Relaxed crystal structures

Li7N2H (R-3m), relaxed in r2SCAN+rVV10:
{"group": "R-3m", "cell": {"a": 3.535, "c": 29.251}, "sites": [["Li", "3a", 0, 0, 0], ["Li", "6c", 0, 0, 0.1305], ["Li", "6c", 0, 0, 0.2758], ["Li", "6c", 0, 0, 0.4079], ["N", "6c", 0, 0, 0.0659], ["H", "3b", 0, 0, 0.5]]}

(H3O)NO3 (R3), relaxed in r2SCAN+rVV10:
{"group": "R3", "cell": {"a": 5.428, "c": 8.239}, "sites": [["N", "3a", 0, 0, 0], ["O", "3a", 0, 0, 0.3773], ["O", "9b", 0.2634, 0.1668, 0.0006], ["H", "9b", 0.3137, 0.4748, 0.0196]]}

NF3·3HF (R-3), relaxed in r2SCAN+rVV10:
{"group": "R-3", "cell": {"a": 6.975, "c": 15.805}, "sites": [["N", "6c", 0, 0, 0.1404], ["F", "18f", 0.0521, 0.1974, 0.179], ["F", "18f", 0.3881, 0.1176, -0.0119], ["H", "18f", 0.3431, 0.2273, -0.0032]]}

NF3·HF (Cm), relaxed in r2SCAN+rVV10:
{"group": "Cm", "cell": {"a": 5.741, "b": 5.931, "c": 4.199, "beta": 88.77}, "sites": [["N", "2a", 0.4405, 0, 0.4405], ["F", "2a", 0.4908, 0, 0.1092], ["F", "4b", 0.2926, 0.1794, 0.4681], ["F", "2a", 0.9778, 0, 0.9631], ["H", "2a", 0.8182, 0, 0.0049]]}

NF3·HF (Cm), relaxed in r2SCANh:
{"group": "Cm", "cell": {"a": 5.876, "b": 6.144, "c": 4.368, "beta": 88.09}, "sites": [["N", "2a", 0.4405, 0, 0.4405], ["F", "2a", 0.4944, 0, 0.127], ["F", "4b", 0.2967, 0.1721, 0.4656], ["F", "2a", 0.9755, 0, 0.9655], ["H", "2a", 0.8212, 0, 0.0132]]}

NF3·HF (Cm), no spin, relaxed in r2SCAN+rVV10:
{"group": "Cm", "cell": {"a": 8.653, "b": 5.043, "c": 3.277, "beta": 90.74}, "sites": [["N", "2a", 0, 0, 0], ["H", "2a", 0.3578, 0, 0.5631], ["F", "2a", 0.3342, 0, 0.2855], ["F", "2a", 0.8567, 0, 0.8085], ["F", "4b", 0.0713, 0.2129, 0.8136]]}

NF3·3HF (P1), relaxed in r2SCAN+rVV10:
{"group": "P1", "cell": {"a": 4.364, "b": 4.068, "c": 7.039, "alpha": 113.57, "beta": 71.36, "gamma": 105.14}, "sites": [["N", "1a", 0, 0, 0], ["F", "1a", 0.1582, 0.2779, 0.144], ["F", "1a", 0.7466, -0.1457, 1.1348], ["F", "1a", 0.2086, 0.746, 0.9147], ["F", "1a", 0.5133, 0.5526, 0.461], ["F", "1a", 1.186, 0.9764, 0.4983], ["F", "1a", 0.6666, 0.2839, 0.7288], ["H", "1a", 0.3996, 0.3273, 0.4818], ["H", "1a", 0.3115, -0.1985, 0.4911], ["H", "1a", 0.82, 1.1253, 0.6742]]}

NHF6 (R3m), relaxed in r2SCAN+rVV10:
{"group": "R3m", "cell": {"a": 5.157, "c": 10.775}, "sites": [["N", "3a", 0, 0, 0], ["F", "3a", 0, 0, 0.122], ["F", "9b", 0.1381, 0.8619, 0.9608], ["F", "3a", 0, 0, 0.728], ["F", "3a", 0, 0, 0.5163], ["H", "3a", 0, 0, 0.6174]]}

NF3·HF (P-1), relaxed in r2SCAN+rVV10:
{"group": "P-1", "cell": {"a": 4.169, "b": 4.2, "c": 9.052, "alpha": 110.28, "beta": 76.39, "gamma": 93.39}, "sites": [["N", "2i", 0.154, -0.0415, 0.1711], ["F", "2i", 0.1082, 0.089, 0.3396], ["F", "2i", 0.8376, -0.0254, 0.1531], ["F", "2i", 0.197, 0.6182, 0.1394], ["F", "2i", 0.5777, 0.6262, 0.3821], ["H", "2i", 0.4335, 0.4517, 0.39]]}

HNO3 (Cm), relaxed in r2SCAN+rVV10:
{"group": "Cm", "cell": {"a": 4.765, "b": 5.471, "c": 4.574, "beta": 119.79}, "sites": [["N", "2a", 0, 0, 0], ["O", "2a", 0.711, 0, 0.703], ["O", "2a", 0.2457, 0, 0.9846], ["O", "2a", 0.9751, 0, 0.2502], ["H", "2a", 0.7686, 0, 0.5245]]}

(NF3)2·HF (C2), relaxed in r2SCAN+rVV10:
{"group": "C2", "cell": {"a": 8.945, "b": 5.07, "c": 6.251, "beta": 117.73}, "sites": [["N", "4c", 0.2915, 0.476, 0.379], ["F", "4c", 0.1153, 0.4719, 0.2555], ["F", "4c", 0.3273, 0.6852, 0.2705], ["F", "4c", 0.3307, 0.2637, 0.2776], ["F", "2a", 0, -0.0371, 0], ["H", "2a", 0, 0.1456, 0]]}

(NF3)2·HF (C2), relaxed in r2SCAN+rVV10:
{"group": "C2", "cell": {"a": 8.81, "b": 4.989, "c": 6.178, "beta": 111.2}, "sites": [["N", "4c", 0.2456, 0.476, 0.1884], ["F", "4c", 0.1051, 0.4625, 0.2445], ["F", "4c", 0.3211, 0.6989, 0.3098], ["F", "4c", 0.3374, 0.2725, 0.3223], ["F", "2a", 0, -0.0331, 0], ["H", "2a", 0, 0.153, 0]]}

NF3·HF (Cm), no spin, relaxed in r2SCAN+rVV10:
{"group": "Cm", "cell": {"a": 9.074, "b": 5.971, "c": 4.574, "beta": 36.36}, "sites": [["N", "2a", 0.945, 0, 0.174], ["F", "2a", 0.0936, 0, 0.1916], ["F", "4b", 1.0435, 0.1782, -0.133], ["F", "2a", 0.6009, 0, 0.2706], ["H", "2a", 0.4352, 0, 0.5937]]}

HfNH (R-3m), relaxed in r2SCAN+rVV10:
{"group": "R-3m", "cell": {"a": 3.558, "c": 17.24}, "sites": [["Hf", "6c", 0, 0, 0.2429], ["N", "6c", 0, 0, 0.1142], ["H", "6c", 0, 0, 0.3633]]}

(H3O)NO3 (Pna21), relaxed in r2SCAN+rVV10:
{"group": "Pna2_1", "cell": {"a": 6.065, "b": 8.469, "c": 5.391}, "sites": [["N", "4a", 0.201, 0.0927, 0], ["H", "4a", 0.0823, 0.2468, 0.3236], ["H", "4a", 0.1109, 0.3621, 0.5716], ["H", "4a", 0.1181, 0.1695, 0.6063], ["O", "4a", 0.0473, 0.2585, 0.5076], ["O", "4a", 0.1082, 0.222, 0.04], ["O", "4a", 0.2142, 0.04, 0.7832], ["O", "4a", 0.2188, 0.5155, 0.6766]]}

(H3O)NO3 (R3c), relaxed in r2SCAN+rVV10:
{"group": "R3c", "cell": {"a": 5.452, "c": 16.22}, "sites": [["N", "6a", 0, 0, 0], ["O", "6a", 0, 0, 0.1893], ["O", "18b", 0.7383, 0.8311, 0.0003], ["H", "18b", 0.6892, 0.5257, 0.0103]]}

(H3O)NO3 (R-3), relaxed in r2SCAN+rVV10:
{"group": "R-3", "cell": {"a": 5.416, "c": 16.925}, "sites": [["N", "6c", 0, 0, 0.09], ["O", "6c", 0, 0, 0.7269], ["O", "18f", 0.7366, 0.8292, 0.09], ["H", "18f", 0.6868, 0.5238, 0.0757]]}
